Relaxed crystal structures

AcRh2 (Fd-3m), relaxed in r2SCAN:
{"group": "Fd-3m", "origin": 2, "cell": {"a": 7.806}, "sites": [["Ac", "8a", 0.125, 0.125, 0.125], ["Rh", "16d", 0.5, 0.5, 0.5]]}

BaRh2 (P63/mmc), relaxed in r2SCAN:
{"group": "P6_3/mmc", "cell": {"a": 5.59, "c": 8.985}, "sites": [["Ba", "4f", "1/3", "2/3", 0.0654], ["Rh", "2a", 0, 0, 0], ["Rh", "6h", 0.8372, 0.6744, 0.25]]}

RaRh2 (Fd-3m), relaxed in r2SCAN:
{"group": "Fd-3m", "origin": 2, "cell": {"a": 8.007}, "sites": [["Ra", "8a", 0.125, 0.125, 0.125], ["Rh", "16d", 0.5, 0.5, 0.5]]}

BaRh2 (Imma), relaxed in r2SCAN:
{"group": "Imma", "cell": {"a": 4.695, "b": 7.723, "c": 7.38}, "sites": [["Ba", "4e", 0, 0.25, 0.5704], ["Rh", "8h", 0, 0.0837, 0.1618]]}

SrRh2 (P63/mmc), relaxed in r2SCAN:
{"group": "P6_3/mmc", "cell": {"a": 5.417, "c": 8.949}, "sites": [["Sr", "4f", "1/3", "2/3", 0.0678], ["Rh", "2a", 0, 0, 0], ["Rh", "6h", 0.8323, 0.6646, 0.25]]}

BaRh2 (P4332), relaxed in r2SCAN:
{"group": "P4_332", "cell": {"a": 6.706}, "sites": [["Ba", "4a", 0.125, 0.125, 0.125], ["Rh", "8c", 0.4036, 0.4036, 0.4036]]}

BaRh2 (P4332), relaxed in PBEsol:
{"group": "P4_332", "cell": {"a": 6.637}, "sites": [["Ba", "4a", 0.125, 0.125, 0.125], ["Rh", "8c", 0.4052, 0.4052, 0.4052]]}

RaRh2 (P4332), relaxed in r2SCAN:
{"group": "P4_332", "cell": {"a": 6.782}, "sites": [["Ra", "4a", 0.125, 0.125, 0.125], ["Rh", "8c", 0.4023, 0.4023, 0.4023]]}

BaRh2 (I41/amd), relaxed in PBEsol:
{"group": "I4_1/amd", "origin": 1, "cell": {"a": 4.452, "c": 14.181}, "sites": [["Ba", "4a", 0, 0, 0], ["Rh", "8e", 0, 0, 0.4143]]}
